Relaxed structures from a DFT study of BuSH adsorbed on bare Ir(111)

They can include metastable forms and reference structures, such as a clean host or a free molecule. Learned potentials proposed many of the starting structures, and made any amorphous part.

A slab (C4H10Ir64S), relaxed in r2SCAN+rVV10 with the first 32 atoms held:
79
Lattice="10.8437 0 0 -5.4218 9.3909 0 0 0 28" pbc="T T F"
Ir 0 1.565 5
Ir 2.711 1.565 5
Ir 5.422 1.565 5
Ir 8.133 1.565 5
Ir -1.355 3.913 5
Ir 1.355 3.913 5
Ir 4.066 3.913 5
Ir 6.777 3.913 5
Ir -2.711 6.261 5
Ir 0 6.261 5
Ir 2.711 6.261 5
Ir 5.422 6.261 5
Ir -4.066 8.608 5
Ir -1.355 8.608 5
Ir 1.355 8.608 5
Ir 4.066 8.608 5
Ir 1.355 0.783 7.213
Ir 4.066 0.783 7.213
Ir 6.777 0.783 7.213
Ir 9.488 0.783 7.213
Ir 0 3.13 7.213
Ir 2.711 3.13 7.213
Ir 5.422 3.13 7.213
Ir 8.133 3.13 7.213
Ir -1.355 5.478 7.213
Ir 1.355 5.478 7.213
Ir 4.066 5.478 7.213
Ir 6.777 5.478 7.213
Ir -2.711 7.826 7.213
Ir 0 7.826 7.213
Ir 2.711 7.826 7.213
Ir 5.422 7.826 7.213
Ir -1.348 2.349 9.39
Ir 1.36 2.349 9.391
Ir 4.072 2.344 9.389
Ir 6.783 2.345 9.39
Ir -2.699 4.695 9.391
Ir 0.005 4.706 9.416
Ir 2.711 4.694 9.391
Ir 5.427 4.692 9.39
Ir -4.058 7.04 9.39
Ir -1.343 7.036 9.411
Ir 1.349 7.035 9.41
Ir 4.066 7.038 9.394
Ir -5.415 9.388 9.387
Ir -2.703 9.385 9.39
Ir 0.005 9.383 9.389
Ir 2.715 9.385 9.387
Ir 0.003 1.56 11.564
Ir 2.714 1.562 11.563
Ir 5.428 1.565 11.563
Ir 8.139 1.563 11.564
Ir -1.365 3.894 11.56
Ir 1.374 3.886 11.561
Ir 4.075 3.904 11.564
Ir 6.781 3.907 11.565
Ir -2.732 6.253 11.56
Ir 2.739 6.252 11.563
Ir 5.43 6.258 11.562
Ir -4.065 8.608 11.565
Ir -1.359 8.632 11.56
Ir 1.365 8.627 11.553
Ir 4.073 8.611 11.562
Ir 0.01 6.257 11.695
H 2.742 6.173 13.855
S -0.104 6.225 14.005
H 1.208 8.238 14.14
H -1.152 7.044 14.256
H 5.21 6.376 14.352
H 3.678 8.373 14.379
C 2.506 6.641 14.835
C 1.161 7.329 14.755
C 3.631 7.61 15.17
C 4.975 6.907 15.282
H 2.471 5.811 15.549
H 5.781 7.619 15.465
H 0.777 7.586 15.745
H 4.973 6.171 16.09
H 3.4 8.145 16.099

A slab (C4H10Ir64S), relaxed in r2SCAN+rVV10 with the first 32 atoms held:
79
Lattice="10.8437 0 0 -5.4218 9.3909 0 0 0 28" pbc="T T F"
Ir 0 1.565 5
Ir 2.711 1.565 5
Ir 5.422 1.565 5
Ir 8.133 1.565 5
Ir -1.355 3.913 5
Ir 1.355 3.913 5
Ir 4.066 3.913 5
Ir 6.777 3.913 5
Ir -2.711 6.261 5
Ir 0 6.261 5
Ir 2.711 6.261 5
Ir 5.422 6.261 5
Ir -4.066 8.608 5
Ir -1.355 8.608 5
Ir 1.355 8.608 5
Ir 4.066 8.608 5
Ir 1.355 0.783 7.213
Ir 4.066 0.783 7.213
Ir 6.777 0.783 7.213
Ir 9.488 0.783 7.213
Ir 0 3.13 7.213
Ir 2.711 3.13 7.213
Ir 5.422 3.13 7.213
Ir 8.133 3.13 7.213
Ir -1.355 5.478 7.213
Ir 1.355 5.478 7.213
Ir 4.066 5.478 7.213
Ir 6.777 5.478 7.213
Ir -2.711 7.826 7.213
Ir 0 7.826 7.213
Ir 2.711 7.826 7.213
Ir 5.422 7.826 7.213
Ir -1.347 2.348 9.39
Ir 1.36 2.35 9.391
Ir 4.073 2.345 9.39
Ir 6.783 2.344 9.389
Ir -2.7 4.694 9.392
Ir 0.006 4.707 9.416
Ir 2.711 4.696 9.391
Ir 5.428 4.691 9.39
Ir -4.055 7.038 9.394
Ir -1.339 7.036 9.411
Ir 1.353 7.035 9.412
Ir 4.068 7.039 9.389
Ir -5.417 9.387 9.387
Ir -2.703 9.386 9.389
Ir 0.008 9.383 9.388
Ir 2.716 9.384 9.387
Ir 0.005 1.56 11.563
Ir 2.714 1.565 11.562
Ir 5.428 1.565 11.563
Ir 8.139 1.561 11.565
Ir -1.364 3.889 11.559
Ir 1.374 3.89 11.562
Ir 4.072 3.909 11.566
Ir 6.777 3.904 11.562
Ir -2.73 6.249 11.564
Ir 2.74 6.254 11.56
Ir 5.422 6.258 11.562
Ir -4.066 8.612 11.563
Ir -1.357 8.632 11.555
Ir 1.367 8.629 11.558
Ir 4.073 8.608 11.564
Ir 0.002 6.259 11.695
H -2.744 6.188 13.852
S 0.099 6.227 14.008
H -1.202 8.245 14.138
H 5.629 6.396 14.35
H 1.152 7.039 14.262
H -3.677 8.388 14.371
C -2.509 6.655 14.833
C -1.161 7.337 14.754
C -3.632 7.628 15.165
C 5.867 6.928 15.28
H -2.478 5.825 15.546
H 5.062 7.642 15.461
H -0.78 7.595 15.746
H 5.867 6.193 16.089
H -3.399 8.165 16.092

A slab (C4H10Ir64S), relaxed in rev-vdW-DF2 with the first 32 atoms held:
79
Lattice="10.9141 0 0 -5.4571 9.4519 0 0 0 28.182" pbc="T T F"
Ir 0 1.575 5.033
Ir 2.729 1.575 5.033
Ir 5.457 1.575 5.033
Ir 8.186 1.575 5.033
Ir -1.364 3.938 5.033
Ir 1.364 3.938 5.033
Ir 4.092 3.938 5.033
Ir 6.821 3.938 5.033
Ir -2.729 6.302 5.033
Ir 0 6.302 5.033
Ir 2.729 6.302 5.033
Ir 5.457 6.302 5.033
Ir -4.092 8.664 5.033
Ir -1.364 8.664 5.033
Ir 1.364 8.664 5.033
Ir 4.092 8.664 5.033
Ir 1.364 0.788 7.26
Ir 4.092 0.788 7.26
Ir 6.821 0.788 7.26
Ir 9.55 0.788 7.26
Ir 0 3.15 7.26
Ir 2.729 3.15 7.26
Ir 5.457 3.15 7.26
Ir 8.186 3.15 7.26
Ir -1.364 5.514 7.26
Ir 1.364 5.514 7.26
Ir 4.092 5.514 7.26
Ir 6.821 5.514 7.26
Ir -2.729 7.877 7.26
Ir 0 7.877 7.26
Ir 2.729 7.877 7.26
Ir 5.457 7.877 7.26
Ir -5.451 9.45 9.448
Ir 0.004 9.445 9.45
Ir 2.732 9.448 9.448
Ir -1.357 2.364 9.45
Ir 1.368 2.364 9.451
Ir 4.097 2.361 9.45
Ir 6.826 2.361 9.451
Ir -2.719 4.726 9.452
Ir 0.005 4.738 9.477
Ir 2.728 4.726 9.452
Ir 5.461 4.723 9.451
Ir -4.085 7.086 9.451
Ir -1.352 7.082 9.472
Ir 1.357 7.082 9.472
Ir 4.093 7.085 9.454
Ir -2.722 9.447 9.451
Ir 0.002 1.572 11.639
Ir 2.731 1.573 11.639
Ir 5.461 1.576 11.639
Ir 8.19 1.574 11.639
Ir -1.375 3.92 11.636
Ir 1.382 3.913 11.637
Ir 4.101 3.932 11.64
Ir 6.823 3.934 11.64
Ir -2.751 6.295 11.636
Ir 2.756 6.293 11.638
Ir 5.464 6.3 11.638
Ir -4.093 8.665 11.64
Ir -1.37 8.688 11.636
Ir 1.373 8.685 11.628
Ir 4.098 8.668 11.637
Ir 0.01 6.299 11.761
H 2.762 6.281 13.981
S -0.108 6.252 14.096
H 1.167 8.305 14.223
H -1.184 7.058 14.332
H 5.241 6.557 14.547
H 3.641 8.507 14.545
C 1.13 7.398 14.855
C 2.492 6.738 14.966
C 3.589 7.734 15.336
C 4.952 7.062 15.485
H 2.458 5.897 15.681
H 5.735 7.798 15.716
H 0.72 7.662 15.842
H 4.942 6.305 16.284
H 3.318 8.261 16.268

A slab (C4H10Ir64S), relaxed in vdW-DF2 with the first 32 atoms held:
79
Lattice="11.2731 0 0 -5.6365 9.7628 0 0 0 29.1088" pbc="T T F"
Ir 0 1.627 5.198
Ir 2.818 1.627 5.198
Ir 5.637 1.627 5.198
Ir 8.455 1.627 5.198
Ir -1.409 4.068 5.198
Ir 1.409 4.068 5.198
Ir 4.227 4.068 5.198
Ir 7.045 4.068 5.198
Ir -2.818 6.509 5.198
Ir 0 6.509 5.198
Ir 2.818 6.509 5.198
Ir 5.637 6.509 5.198
Ir -4.227 8.949 5.198
Ir -1.409 8.949 5.198
Ir 1.409 8.949 5.198
Ir 4.227 8.949 5.198
Ir 1.409 0.814 7.499
Ir 4.227 0.814 7.499
Ir 7.045 0.814 7.499
Ir 9.864 0.814 7.499
Ir 0 3.254 7.499
Ir 2.818 3.254 7.499
Ir 5.637 3.254 7.499
Ir 8.455 3.254 7.499
Ir -1.409 5.695 7.499
Ir 1.409 5.695 7.499
Ir 4.227 5.695 7.499
Ir 7.045 5.695 7.499
Ir -2.818 8.136 7.499
Ir 0 8.136 7.499
Ir 2.818 8.136 7.499
Ir 5.637 8.136 7.499
Ir 0.003 -0.001 9.753
Ir -1.404 2.444 9.755
Ir 1.409 2.444 9.757
Ir 4.229 2.44 9.756
Ir 7.047 2.44 9.757
Ir -2.809 4.884 9.757
Ir 0.002 4.899 9.792
Ir 2.813 4.883 9.756
Ir 5.638 4.879 9.756
Ir -4.221 7.321 9.756
Ir -1.398 7.315 9.786
Ir 1.394 7.313 9.786
Ir 4.224 7.32 9.757
Ir -2.814 9.758 9.757
Ir 0.001 9.755 9.755
Ir 2.819 9.758 9.753
Ir 0 1.624 12.02
Ir 2.819 1.625 12.021
Ir 5.64 1.629 12.02
Ir 8.459 1.625 12.022
Ir -1.426 4.046 12.014
Ir 1.43 4.038 12.017
Ir 4.233 4.063 12.021
Ir 7.045 4.064 12.021
Ir -2.849 6.502 12.016
Ir 2.851 6.501 12.01
Ir 5.64 6.508 12.019
Ir -4.23 8.95 12.022
Ir -1.418 8.979 12.017
Ir 1.418 8.974 12.008
Ir 4.23 8.952 12.019
Ir 0.011 6.506 12.185
S -0.12 6.419 14.61
H 2.795 6.403 14.633
H 1.225 8.447 14.828
H -1.183 7.227 14.853
H 5.28 6.661 15.242
H 3.693 8.618 15.332
C 1.146 7.547 15.441
C 2.494 6.837 15.597
C 3.608 7.802 16.06
C 4.969 7.094 16.197
H 2.397 6.001 16.298
H 0.706 7.801 16.407
H 5.744 7.797 16.512
H 4.923 6.287 16.934
H 3.326 8.26 17.015
